Relaxed point defects in BiTa7O19 (P-6c2)

Each is one defect in a periodic cell, named by the atoms that it adds and removes. Nearby atoms may have rearranged, and its site needn't be the most stable one. Unless it was free, the lattice is the bulk crystal's, which may come from another functional.

One interstitial Mg atom (Bi14MgO266Ta98, atomic moments summing to 1.6 μB), relaxed in r2SCAN:
379
Lattice="-12.4523 -10.784 0 -15.5653 5.392 0 0 0 -20.0554" pbc="T T T"
Ta -18.679 -7.186 -20.052
Ta -15.566 -1.795 -20.052
Ta -9.338 -1.795 -20.052
Ta -3.11 -1.795 -20.053
O -10.826 -6.959 -18.965
O -25.914 -5.898 -18.966
O -22.409 -3.313 -18.963
O -13.039 -8.722 -18.922
O -23.28 -6.931 -18.923
O -17.064 -6.922 -18.91
O -19.712 -5.924 -18.916
O -13.492 -5.916 -18.921
O -7.264 -5.911 -18.922
O -16.144 -3.327 -18.91
O -9.913 -3.323 -18.913
O -20.174 -1.528 -18.919
O -13.949 -1.532 -18.911
O -7.723 -1.533 -18.912
O -16.601 -0.527 -18.911
O -10.374 -0.53 -18.911
O -4.146 -0.527 -18.912
O -19.252 2.067 -18.91
O -13.03 2.06 -18.92
O -6.803 2.068 -18.91
O -17.066 3.862 -18.916
O -12.457 -10.774 -17.397
O -21.791 -5.4 -17.398
O -15.576 -5.384 -17.367
O -9.326 -5.386 -17.392
O -18.667 0.012 -17.368
O -12.447 -0.01 -17.372
O -6.223 0.003 -17.384
O -17.098 -8.985 -16.973
O -21.018 -7.654 -16.967
O -14.797 -7.651 -16.978
Ta -10.494 -6.995 -16.983
Ta -26.044 -5.584 -16.982
O -11.653 -4.973 -16.966
O -24.14 -4.906 -16.954
O -17.934 -4.911 -16.98
Ta -22.602 -3.588 -16.983
O -20.275 -3.591 -16.963
O -13.959 -3.602 -16.976
O -7.758 -3.587 -16.968
O -17.935 -2.279 -16.976
O -11.68 -2.287 -16.976
O -5.455 -2.259 -16.975
O -21.018 0.472 -16.98
O -14.797 0.497 -16.979
O -8.568 0.47 -16.976
O -2.344 0.468 -16.967
O -17.075 1.816 -16.979
O -10.873 1.797 -16.976
O -14.764 3.182 -16.962
Ta -13.322 -8.982 -16.925
O -10.857 -8.986 -16.944
Ta -22.912 -7.045 -16.924
Ta -16.688 -7.048 -16.92
Ta -19.803 -5.546 -16.924
Ta -13.584 -5.542 -16.924
Ta -7.342 -5.531 -16.923
Ta -16.46 -3.585 -16.922
Ta -10.197 -3.589 -16.924
O -24.152 -2.281 -16.93
Ta -13.568 -1.671 -16.922
Ta -19.803 -1.635 -16.924
Ta -7.347 -1.648 -16.921
Ta -16.669 -0.124 -16.923
Ta -10.452 -0.143 -16.92
Ta -4.232 -0.144 -16.921
Ta -19.551 1.807 -16.921
Ta -13.307 1.796 -16.924
Ta -7.095 1.801 -16.92
Ta -16.691 3.753 -16.924
O -18.677 -7.187 -16.692
O -12.462 -7.188 -16.728
O -21.791 -1.784 -16.723
O -15.566 -1.794 -16.717
O -9.337 -1.794 -16.693
O -3.11 -1.793 -16.693
O -12.442 3.59 -16.725
O -13.087 -9.208 -15.042
O -10.331 -7.006 -15.042
O -22.832 -6.723 -15.043
O -16.6 -6.719 -15.042
O -20.133 -5.602 -15.042
O -13.881 -5.629 -15.041
O -7.657 -5.613 -15.041
O -26.107 -5.426 -15.042
O -16.21 -3.812 -15.042
O -9.977 -3.847 -15.042
O -22.702 -3.731 -15.042
Mg -24.897 -3.573 -15.042
O -19.728 -1.329 -15.042
O -13.496 -1.341 -15.042
O -7.258 -1.329 -15.042
O -16.986 -0.224 -15.042
O -10.779 -0.23 -15.042
O -4.554 -0.227 -15.042
O -19.31 1.568 -15.042
O -13.081 1.575 -15.042
O -6.859 1.563 -15.041
O -16.574 4.069 -15.042
O -18.676 -7.186 -13.392
O -12.46 -7.188 -13.356
O -21.79 -1.782 -13.36
O -15.564 -1.793 -13.367
O -9.336 -1.793 -13.39
O -3.108 -1.791 -13.391
O -12.441 3.589 -13.36
Ta -13.32 -8.982 -13.158
Ta -22.913 -7.041 -13.16
Ta -16.686 -7.047 -13.163
Ta -19.801 -5.546 -13.16
Ta -13.582 -5.542 -13.159
Ta -7.338 -5.526 -13.159
Ta -16.458 -3.584 -13.161
Ta -10.196 -3.589 -13.159
O -24.152 -2.285 -13.153
Ta -13.567 -1.671 -13.162
Ta -19.802 -1.635 -13.16
Ta -7.345 -1.645 -13.162
Ta -16.668 -0.124 -13.161
Ta -10.451 -0.141 -13.164
Ta -4.231 -0.142 -13.163
Ta -19.547 1.81 -13.163
Ta -13.306 1.795 -13.16
Ta -7.095 1.803 -13.163
Ta -16.69 3.754 -13.159
O -17.094 -8.983 -13.11
O -10.856 -8.987 -13.139
O -21.017 -7.651 -13.117
O -14.795 -7.649 -13.105
Ta -10.492 -6.995 -13.1
Ta -26.043 -5.585 -13.102
O -11.652 -4.972 -13.117
O -24.137 -4.909 -13.13
O -17.933 -4.909 -13.104
Ta -22.601 -3.587 -13.101
O -20.274 -3.59 -13.123
O -13.959 -3.602 -13.108
O -7.755 -3.584 -13.115
O -17.933 -2.277 -13.107
O -11.68 -2.287 -13.107
O -5.452 -2.256 -13.108
O -21.016 0.475 -13.103
O -14.797 0.5 -13.105
O -8.567 0.471 -13.108
O -2.342 0.469 -13.115
O -17.075 1.817 -13.105
O -10.872 1.798 -13.108
O -14.762 3.184 -13.122
O -12.456 -10.773 -12.686
O -21.789 -5.399 -12.687
O -15.575 -5.383 -12.716
O -9.324 -5.385 -12.693
O -18.666 0.013 -12.716
O -12.446 -0.01 -12.712
O -6.222 0.006 -12.7
O -13.035 -8.722 -11.161
O -23.279 -6.93 -11.161
O -17.064 -6.92 -11.174
O -19.71 -5.922 -11.168
O -13.491 -5.915 -11.162
O -7.262 -5.909 -11.162
O -16.141 -3.326 -11.173
O -9.91 -3.323 -11.17
O -20.172 -1.528 -11.166
O -13.948 -1.531 -11.173
O -7.722 -1.531 -11.171
O -16.599 -0.525 -11.172
O -10.373 -0.529 -11.172
O -4.144 -0.525 -11.171
O -19.249 2.069 -11.173
O -13.027 2.061 -11.164
O -6.8 2.069 -11.173
O -17.064 3.863 -11.168
O -10.825 -6.957 -11.119
O -25.912 -5.896 -11.118
O -22.405 -3.312 -11.121
Bi -12.454 -10.77 -9.988
Ta -18.677 -7.184 -10.031
Ta -12.46 -7.187 -10.018
Bi -21.796 -5.402 -9.987
Bi -15.566 -5.385 -10.017
Bi -9.322 -5.387 -9.987
Ta -21.787 -1.785 -10.019
Ta -15.564 -1.794 -10.031
Ta -9.337 -1.794 -10.031
Ta -3.108 -1.794 -10.031
Bi -18.671 0.005 -10.016
Bi -12.449 -0.002 -10.017
Bi -6.221 0.004 -10.021
Ta -12.444 3.589 -10.019
O -18.096 -8.72 -8.888
O -11.882 -8.726 -8.877
O -20.3 -6.929 -8.887
O -14.082 -6.926 -8.879
O -23.853 -5.926 -8.877
O -17.645 -5.918 -8.887
O -11.43 -5.914 -8.875
O -21.198 -3.315 -8.877
O -14.983 -3.327 -8.889
O -8.75 -3.328 -8.886
O -23.409 -1.517 -8.877
O -17.181 -1.531 -8.89
O -10.953 -1.536 -8.887
O -4.727 -1.53 -8.888
O -20.748 -0.512 -8.88
O -14.528 -0.528 -8.889
O -8.301 -0.526 -8.887
O -2.076 -0.52 -8.885
O -18.092 2.068 -8.887
O -11.859 2.052 -8.88
O -14.062 3.844 -8.874
O -21.788 -5.388 -7.358
O -15.568 -5.389 -7.356
O -9.34 -5.388 -7.358
O -18.674 0.005 -7.356
O -12.45 -0.002 -7.355
O -6.225 0.002 -7.358
O -15.563 5.391 -7.356
O -16.33 0.466 -6.95
O -14.038 -8.986 -6.938
Ta -11.575 -8.981 -6.89
O -16.335 -7.658 -6.946
O -10.107 -7.657 -6.947
Ta -20.668 -7.048 -6.891
Ta -14.446 -7.047 -6.891
Ta -8.215 -7.046 -6.89
Ta -23.787 -5.533 -6.89
Ta -17.562 -5.531 -6.894
Ta -11.34 -5.532 -6.891
O -25.667 -4.924 -6.949
O -19.443 -4.918 -6.948
O -13.224 -4.924 -6.938
O -6.991 -4.916 -6.94
O -23.369 -3.589 -6.948
Ta -20.912 -3.584 -6.892
O -17.144 -3.589 -6.95
Ta -14.695 -3.59 -6.893
O -10.923 -3.593 -6.946
Ta -8.461 -3.588 -6.891
O -4.692 -3.588 -6.947
O -19.442 -2.259 -6.939
O -13.222 -2.265 -6.949
O -6.993 -2.258 -6.945
Ta -11.329 -1.657 -6.894
Ta -17.552 -1.649 -6.893
Ta -5.098 -1.649 -6.894
Ta -20.671 -0.136 -6.891
Ta -14.443 -0.146 -6.893
Ta -8.218 -0.146 -6.894
Ta -1.996 -0.14 -6.89
O -10.101 0.467 -6.946
O -3.884 0.465 -6.945
Ta -17.8 1.803 -6.894
O -14.028 1.794 -6.938
Ta -11.573 1.798 -6.891
O -7.799 1.798 -6.944
Ta -5.356 1.803 -6.894
O -16.328 3.123 -6.946
O -10.099 3.123 -6.938
Ta -14.438 3.731 -6.891
O -18.678 -7.186 -6.681
O -12.456 -7.191 -6.673
O -21.79 -1.79 -6.674
O -15.564 -1.796 -6.682
O -9.339 -1.798 -6.681
O -3.109 -1.796 -6.68
O -12.446 3.593 -6.673
O -11.813 -9.224 -5.014
O -20.747 -6.719 -5.014
O -14.534 -6.718 -5.014
O -8.306 -6.72 -5.014
O -23.459 -5.619 -5.014
O -17.248 -5.62 -5.014
O -11.014 -5.628 -5.014
O -21.156 -3.821 -5.014
O -14.934 -3.817 -5.014
O -8.708 -3.822 -5.014
O -17.631 -1.33 -5.014
O -11.412 -1.339 -5.014
O -5.183 -1.332 -5.014
O -20.347 -0.227 -5.014
O -14.131 -0.241 -5.014
O -7.904 -0.235 -5.014
O -1.673 -0.239 -5.014
O -18.034 1.571 -5.014
O -11.814 1.558 -5.014
O -5.59 1.572 -5.014
O -14.521 4.062 -5.014
O -12.457 -7.191 -3.355
O -21.792 -1.791 -3.354
O -12.447 3.593 -3.355
O -18.679 -7.186 -3.347
O -15.566 -1.797 -3.346
O -9.34 -1.798 -3.348
O -3.111 -1.796 -3.348
O -14.038 -8.987 -3.09
Ta -11.577 -8.982 -3.138
O -16.336 -7.659 -3.082
O -10.109 -7.658 -3.081
Ta -20.669 -7.049 -3.137
Ta -14.447 -7.048 -3.137
Ta -8.216 -7.048 -3.139
Ta -23.788 -5.533 -3.139
Ta -17.563 -5.532 -3.134
Ta -11.342 -5.533 -3.137
O -25.669 -4.924 -3.079
O -19.444 -4.919 -3.079
O -13.226 -4.925 -3.089
O -6.992 -4.916 -3.088
O -23.371 -3.59 -3.081
Ta -20.913 -3.585 -3.137
O -17.145 -3.59 -3.079
Ta -14.696 -3.591 -3.135
O -10.925 -3.594 -3.082
Ta -8.462 -3.589 -3.138
O -4.692 -3.588 -3.082
O -19.444 -2.26 -3.089
O -13.223 -2.266 -3.078
O -6.995 -2.259 -3.084
Ta -11.33 -1.658 -3.134
Ta -17.553 -1.65 -3.135
Ta -5.1 -1.65 -3.134
Ta -20.673 -0.137 -3.137
Ta -14.445 -0.147 -3.135
Ta -8.219 -0.147 -3.134
Ta -1.997 -0.141 -3.138
O -16.331 0.465 -3.077
O -10.103 0.466 -3.081
O -3.885 0.464 -3.083
Ta -17.801 1.802 -3.135
O -14.029 1.794 -3.091
Ta -11.574 1.798 -3.138
O -7.8 1.798 -3.084
Ta -5.357 1.802 -3.134
O -16.329 3.122 -3.082
O -10.101 3.122 -3.09
Ta -14.44 3.73 -3.137
O -21.79 -5.389 -2.67
O -15.57 -5.39 -2.673
O -9.342 -5.389 -2.671
O -18.676 0.004 -2.672
O -12.451 -0.003 -2.673
O -6.226 0.002 -2.67
O -15.565 5.39 -2.671
O -11.883 -8.726 -1.151
O -23.855 -5.926 -1.152
O -11.432 -5.915 -1.153
O -21.201 -3.316 -1.152
O -23.411 -1.518 -1.151
O -14.065 3.843 -1.153
O -18.098 -8.721 -1.14
O -20.302 -6.931 -1.141
O -14.084 -6.928 -1.148
O -17.646 -5.919 -1.142
O -14.986 -3.328 -1.139
O -8.752 -3.329 -1.142
O -17.183 -1.533 -1.139
O -10.955 -1.538 -1.141
O -4.73 -1.531 -1.14
O -20.751 -0.512 -1.148
O -14.529 -0.528 -1.139
O -8.302 -0.527 -1.141
O -2.078 -0.521 -1.143
O -18.095 2.067 -1.142
O -11.862 2.051 -1.149
Bi -12.456 -10.772 -0.04
Ta -12.461 -7.188 -0.01
Bi -21.798 -5.402 -0.042
Bi -15.568 -5.387 -0.011
Bi -9.324 -5.389 -0.042
Ta -21.789 -1.786 -0.009
Bi -18.674 0.004 -0.012
Bi -12.451 -0.003 -0.011
Bi -6.223 0.002 -0.007
Ta -12.446 3.588 -0.01

One interstitial B atom (BBi6O114Ta42, charge +3), loosely relaxed in r2SCAN:
163
Lattice="9.3392 5.392 0 0 10.784 0 0 0 20.0554" pbc="T T T"
Ta 0.034 3.584 0.006
Ta 3.109 8.953 0.01
O 5.179 4.906 1.149
O 4.729 9.212 1.129
O 8.349 10.208 1.143
O 5.387 12.934 1.109
O 7.812 14.601 1.148
O 1.652 3.827 1.159
O 2.53 7.428 1.169
O 8.811 7.435 1.172
O 2.082 10.262 1.152
O 6.243 10.731 2.586
O 3.162 5.34 2.76
O 0.059 10.718 2.764
Ta 5.534 12.534 2.914
O 1.6 1.839 3.041
O 0.768 5.735 3.034
O 7.053 5.873 3.042
O 3.979 11.239 3.033
Ta 5.184 5.376 3.115
Ta 2.161 7.164 3.128
O 4.762 7.241 3.08
Ta 8.525 7.158 3.13
O 0.618 8.297 3.097
O 7.04 8.573 3.118
Ta 5.07 9.158 3.124
Ta 8.182 10.524 3.12
Ta 2.085 10.727 3.115
O 7.628 12.529 3.067
Ta 8.198 14.504 3.115
O 6.165 3.601 3.233
Ta 1.917 3.813 3.159
O 3.061 8.976 3.309
O 9.334 8.949 3.432
O 3.792 2.987 3.734
B 4.211 2.674 5.009
O 1.936 4.202 5.012
O 4.944 5.21 5.012
O 8.747 6.902 5.011
O 2.448 6.977 5.013
O 5.153 9.505 5.011
O 1.802 10.612 5.011
O 7.878 10.61 5.011
O 5.306 12.603 5.01
O 8.176 14.772 5.009
O 3.787 2.978 6.288
O 9.335 8.954 6.591
O 3.069 8.971 6.715
O 6.156 3.603 6.789
Ta 1.92 3.807 6.866
Ta 5.182 5.381 6.913
Ta 2.149 7.168 6.895
O 4.785 7.243 6.949
Ta 8.533 7.158 6.89
O 0.62 8.315 6.923
O 7.042 8.571 6.906
Ta 5.078 9.159 6.898
Ta 8.183 10.533 6.903
Ta 2.085 10.717 6.905
Ta 8.186 14.518 6.906
O 1.591 1.836 6.978
O 0.761 5.744 6.992
O 7.067 5.855 6.974
O 3.976 11.24 6.993
O 7.628 12.537 6.952
Ta 5.531 12.535 7.106
O 3.162 5.342 7.256
O 0.063 10.719 7.266
O 6.244 10.734 7.436
O 1.65 3.828 8.862
O 5.182 4.914 8.876
O 2.532 7.429 8.852
O 8.81 7.435 8.853
O 4.733 9.215 8.896
O 8.349 10.211 8.88
O 2.085 10.262 8.873
O 5.387 12.939 8.914
O 7.808 14.601 8.876
Ta 0.032 3.583 10.016
Ta 3.109 8.954 10.011
Ta 6.232 3.667 10.079
Bi 3.12 5.394 10.088
Bi 0.053 10.791 10.075
Bi 6.221 10.671 10.193
O 7.702 9.207 11.15
O 6.778 12.872 11.126
O 0.593 2.03 11.154
O 4.591 3.901 11.178
O 1.037 4.839 11.167
O 7.239 4.923 11.155
O 3.681 7.438 11.166
O 1.503 9.252 11.158
O 4.157 10.216 11.168
O 6.221 10.779 12.639
O 3.1 5.395 12.712
O 9.335 16.169 12.677
O 2.348 3.099 13.11
O 5.477 5.892 13.115
O 1.487 7.189 13.089
O 7.778 7.191 13.128
O 5.454 8.538 13.118
O 2.35 11.243 13.106
O 8.541 11.242 13.089
O 4.674 12.569 13.106
O 8.535 13.925 13.082
Ta 0.869 1.788 13.165
Ta 4.21 3.716 13.171
Ta 7.345 5.247 13.173
Ta 1.096 5.259 13.164
Ta 4 7.187 13.171
Ta 1.107 9.109 13.16
Ta 7.357 9.118 13.174
Ta 4.216 10.619 13.17
Ta 7.067 12.593 13.154
O 0.006 3.59 13.36
O 6.209 3.609 13.36
O 3.101 8.972 13.379
O 0.634 1.55 15.039
O 4.145 4.061 15.041
O 1.41 5.166 15.04
O 7.674 5.153 15.04
O 3.732 6.95 15.04
O 1.016 9.428 15.038
O 7.263 9.471 15.04
O 4.572 10.548 15.039
O 6.87 12.366 15.04
O 0.009 3.594 16.718
O 6.206 3.61 16.721
O 3.103 8.97 16.701
Ta 0.865 1.789 16.913
Ta 4.206 3.712 16.91
Ta 7.346 5.245 16.905
Ta 1.094 5.267 16.917
Ta 4.004 7.185 16.91
Ta 1.11 9.116 16.916
Ta 7.359 9.119 16.908
Ta 4.218 10.616 16.908
Ta 7.067 12.595 16.923
O 2.349 3.092 16.972
O 5.483 5.9 16.964
O 1.484 7.194 16.989
O 7.784 7.193 16.951
O 5.455 8.542 16.962
O 2.345 11.235 16.968
O 8.542 11.247 16.99
O 4.672 12.567 16.973
O 8.533 13.933 16.996
O 3.1 5.395 17.363
O 6.221 10.781 17.439
O 9.335 16.171 17.405
O 0.594 2.031 18.925
O 4.591 3.902 18.901
O 1.037 4.843 18.912
O 7.237 4.923 18.926
O 3.684 7.439 18.913
O 7.705 9.212 18.928
O 1.504 9.255 18.922
O 4.156 10.218 18.912
O 6.778 12.871 18.955
Bi 6.221 10.679 19.882
Ta 6.232 3.667 20
Bi 3.12 5.392 19.996
Bi 0.055 10.79 19.999

One interstitial B atom (BBi6O114Ta42, charge +1), loosely relaxed in r2SCAN:
163
Lattice="9.3392 5.392 0 0 10.784 0 0 0 20.0554" pbc="T T T"
Bi 3.08 5.245 0.007
Bi 5.734 10.967 0.145
O 8.737 7.453 1.119
O 2.451 10.536 1.068
O 1.684 3.78 1.152
O 5.169 4.903 1.173
O 2.469 7.474 1.152
O 4.738 9.043 1.156
O 8.393 10.253 1.198
O 5.758 13.056 1.245
O 7.843 14.694 1.151
B 3.662 11.161 1.339
O 0.03 0.023 2.6
O 3.05 5.383 2.729
O 6.21 10.775 2.696
O 3.801 11.41 2.714
O 1.542 1.749 3.139
O 3.952 3.161 3.125
Ta 2.029 3.641 3.128
O 7.055 5.779 3.098
O 0.705 6.087 3.097
O 4.64 7.13 3.13
Ta 8.538 7.2 3.138
O 6.991 8.376 3.085
O 0.84 8.688 3.087
Ta 5.209 8.995 3.119
Ta 8.293 10.749 3.092
O 7.716 12.665 3.101
Ta 8.176 14.639 3.131
Ta 5.063 5.2 3.161
Ta 2.29 7.23 3.162
Ta 5.497 12.636 3.192
O 0.023 3.639 3.318
O 3.17 9.05 3.306
Ta 1.886 10.536 3.254
O 6.24 3.633 3.528
O 2.065 4.054 4.996
O 4.74 5.193 5.037
O 2.468 7.031 5.028
O 8.731 6.958 5.01
O 5.161 9.421 4.981
O 7.92 10.548 4.972
O 5.476 12.274 5.021
O 8.391 14.863 5.016
O 1.748 10.602 5.069
O 6.233 3.601 6.603
O 3.094 9.015 6.708
O 9.337 8.98 6.674
Ta 1.987 3.783 6.883
Ta 5.105 5.253 6.908
O 0.77 5.836 6.919
O 7.004 5.847 6.938
Ta 2.216 7.214 6.929
Ta 8.465 7.191 6.903
O 6.99 8.512 6.92
Ta 5.096 9.125 6.885
Ta 8.207 10.631 6.857
Ta 5.381 12.615 6.938
O 7.755 12.579 6.913
Ta 8.22 14.534 6.899
O 1.599 1.83 6.971
O 3.897 3.167 6.953
O 4.691 7.198 6.953
O 0.726 8.468 7.001
Ta 2.044 10.71 7.014
O 3.896 11.289 7.003
O 6.222 10.774 7.321
O 3.103 5.415 7.368
O 0.019 10.79 7.351
O 1.622 3.859 8.884
O 5.195 4.854 8.882
O 2.517 7.47 8.894
O 8.746 7.455 8.881
O 4.737 9.239 8.876
O 2.103 10.305 8.931
O 8.307 10.257 8.865
O 5.643 12.851 8.888
O 7.822 14.633 8.869
Bi 3.112 5.349 10.028
Ta 3.138 8.972 10.038
Ta 9.334 8.997 10.016
Ta 6.238 14.374 10.04
Bi 9.333 5.416 10.073
Bi 6.26 10.766 10.056
O 0.579 2.055 11.149
O 4.596 3.845 11.155
O 1.035 4.859 11.16
O 7.262 4.886 11.151
O 3.726 7.45 11.151
O 1.509 9.236 11.159
O 7.722 9.254 11.157
O 4.168 10.249 11.16
O 6.819 12.848 11.165
O 3.12 5.389 12.687
O 0.008 10.776 12.664
O 6.232 10.788 12.69
O 2.344 3.122 13.098
Ta 7.352 5.249 13.143
O 5.483 5.881 13.093
O 1.525 7.184 13.072
Ta 4.011 7.193 13.124
O 7.788 7.19 13.109
O 5.467 8.528 13.101
Ta 1.12 9.103 13.142
Ta 4.229 10.631 13.142
O 8.569 11.245 13.113
O 2.354 11.252 13.089
O 4.663 12.576 13.105
O 8.564 13.915 13.094
Ta 0.869 1.792 13.154
Ta 4.227 3.719 13.155
Ta 1.123 5.244 13.156
Ta 7.362 9.138 13.181
Ta 7.091 12.582 13.182
O 0.014 3.592 13.361
O 6.224 3.606 13.352
O 3.116 8.976 13.368
O 0.647 1.537 15.026
O 4.149 4.023 15.037
O 7.698 5.143 15.018
O 1.427 5.175 15.036
O 3.737 6.916 14.996
O 1.029 9.41 15.036
O 7.287 9.448 15.039
O 4.563 10.534 15.013
O 6.874 12.388 15.058
O 0.004 3.604 16.674
O 6.208 3.591 16.719
O 3.132 8.936 16.67
Ta 4.016 7.134 16.846
Ta 0.852 1.8 16.91
Ta 4.216 3.694 16.913
Ta 7.372 5.204 16.878
Ta 1.104 5.26 16.915
O 5.494 5.854 16.923
O 7.82 7.157 16.928
O 5.476 8.478 16.921
Ta 1.151 9.135 16.906
Ta 7.342 9.101 16.943
Ta 4.236 10.599 16.879
O 2.341 3.077 16.969
O 1.525 7.194 16.983
O 2.317 11.171 16.953
O 8.584 11.29 17.017
O 4.619 12.552 16.993
Ta 7.092 12.574 16.962
O 8.549 13.968 16.992
O 3.107 5.367 17.329
O 6.221 10.773 17.327
O 0.015 10.77 17.435
O 4.136 10.097 18.82
O 0.596 2.047 18.906
O 4.56 3.879 18.933
O 1.052 4.829 18.914
O 7.273 5.006 18.944
O 3.76 7.348 18.878
O 7.777 9.158 18.869
O 6.718 12.962 18.893
O 1.507 9.171 18.971
Bi 9.273 5.5 19.922
Ta 3.133 8.773 19.934
Ta 9.261 9.022 20.044
Ta 6.25 3.68 20.052

One interstitial B atom (BBi6O114Ta42, charge +2, atomic moments summing to 0.8 μB), loosely relaxed in r2SCAN:
163
Lattice="9.3392 5.392 0 0 10.784 0 0 0 20.0554" pbc="T T T"
Ta 0.033 3.585 0.01
Ta 3.109 8.951 0.012
O 1.661 3.831 1.141
O 5.174 4.911 1.13
O 4.739 9.21 1.11
O 8.348 10.212 1.122
O 2.086 10.266 1.142
O 5.397 12.932 1.097
O 7.812 14.601 1.14
O 2.529 7.424 1.158
O 8.813 7.43 1.16
O 6.242 10.732 2.582
O 3.162 5.341 2.76
O 0.06 10.718 2.758
Ta 5.535 12.537 2.917
O 1.599 1.84 3.039
O 0.77 5.735 3.025
O 7.057 5.867 3.045
O 3.978 11.24 3.024
Ta 5.18 5.379 3.116
Ta 2.16 7.164 3.129
O 4.76 7.245 3.073
Ta 8.521 7.157 3.132
O 0.617 8.302 3.092
O 7.034 8.568 3.112
Ta 5.069 9.158 3.123
Ta 8.179 10.529 3.121
Ta 2.086 10.73 3.115
O 7.628 12.533 3.058
Ta 8.192 14.506 3.113
O 6.159 3.604 3.221
Ta 1.913 3.817 3.159
O 3.059 8.976 3.297
O 9.331 8.95 3.41
O 3.793 2.987 3.735
B 4.212 2.672 5.01
O 1.928 4.196 5.012
O 4.946 5.223 5.012
O 8.745 6.903 5.01
O 2.435 6.973 5.013
O 5.15 9.487 5.011
O 1.818 10.617 5.011
O 7.895 10.631 5.011
O 5.308 12.601 5.011
O 8.17 14.758 5.01
O 3.789 2.982 6.287
O 9.333 8.953 6.613
O 3.065 8.973 6.727
O 6.153 3.606 6.802
Ta 1.916 3.814 6.865
Ta 5.181 5.384 6.909
Ta 2.149 7.168 6.896
Ta 8.529 7.157 6.889
O 0.617 8.312 6.93
O 7.038 8.57 6.912
Ta 5.075 9.159 6.9
Ta 8.18 10.532 6.9
Ta 2.087 10.724 6.906
Ta 8.183 14.517 6.907
O 1.593 1.838 6.982
O 0.766 5.74 7
O 7.069 5.855 6.975
O 4.781 7.247 6.954
O 3.977 11.242 7
O 7.627 12.539 6.962
Ta 5.532 12.539 7.106
O 3.163 5.343 7.261
O 0.064 10.719 7.269
O 6.244 10.735 7.442
O 1.66 3.832 8.88
O 5.179 4.918 8.894
O 2.531 7.426 8.863
O 8.812 7.43 8.865
O 4.741 9.213 8.913
O 8.349 10.217 8.901
O 2.089 10.267 8.882
O 5.396 12.936 8.926
O 7.811 14.603 8.884
Ta 0.032 3.586 10.012
Ta 3.111 8.953 10.011
Ta 6.227 3.668 10.075
Bi 3.123 5.388 10.073
Bi 0.052 10.794 10.066
Bi 6.224 10.674 10.182
O 6.779 12.875 11.136
O 0.592 2.028 11.162
O 4.588 3.893 11.187
O 1.036 4.839 11.178
O 7.238 4.923 11.16
O 3.684 7.44 11.174
O 7.7 9.204 11.158
O 1.505 9.251 11.164
O 4.155 10.218 11.174
O 6.22 10.779 12.646
O 3.1 5.394 12.723
O 9.335 16.168 12.682
O 2.349 3.093 13.116
O 5.481 5.897 13.118
O 1.483 7.19 13.094
O 7.78 7.19 13.134
O 5.455 8.54 13.123
O 2.349 11.24 13.111
O 8.54 11.242 13.093
O 4.674 12.567 13.113
O 8.534 13.927 13.087
Ta 0.867 1.787 13.164
Ta 4.208 3.713 13.171
Ta 7.346 5.245 13.172
Ta 1.095 5.261 13.163
Ta 4.002 7.185 13.17
Ta 1.108 9.111 13.159
Ta 7.359 9.119 13.172
Ta 4.217 10.616 13.169
Ta 7.065 12.593 13.153
O 0.007 3.59 13.366
O 6.207 3.61 13.365
O 3.102 8.97 13.383
O 0.632 1.546 15.039
O 4.146 4.063 15.041
O 1.411 5.163 15.04
O 7.675 5.151 15.04
O 3.731 6.95 15.04
O 1.017 9.429 15.038
O 7.265 9.475 15.039
O 4.572 10.545 15.039
O 6.867 12.366 15.04
O 0.01 3.593 16.712
O 6.204 3.61 16.715
O 3.104 8.967 16.695
Ta 0.863 1.787 16.914
Ta 4.203 3.707 16.91
Ta 7.347 5.243 16.907
Ta 1.093 5.268 16.918
Ta 4.007 7.183 16.911
O 7.786 7.192 16.944
Ta 1.111 9.117 16.918
Ta 7.361 9.12 16.907
Ta 4.218 10.612 16.91
Ta 7.065 12.596 16.926
O 2.351 3.085 16.965
O 5.487 5.904 16.961
O 1.479 7.194 16.985
O 5.456 8.543 16.955
O 2.345 11.231 16.964
O 8.539 11.246 16.984
O 4.672 12.564 16.966
O 8.532 13.933 16.99
O 3.101 5.394 17.353
O 6.221 10.78 17.432
O 9.334 16.169 17.399
O 0.594 2.028 18.917
O 4.588 3.894 18.892
O 1.036 4.841 18.9
O 7.237 4.924 18.92
O 3.686 7.441 18.904
O 7.702 9.207 18.919
O 1.506 9.254 18.915
O 4.155 10.218 18.905
O 6.78 12.875 18.944
Bi 6.224 10.677 19.893
Ta 6.227 3.669 20.004
Bi 3.121 5.387 20.008
Bi 0.053 10.794 20.009
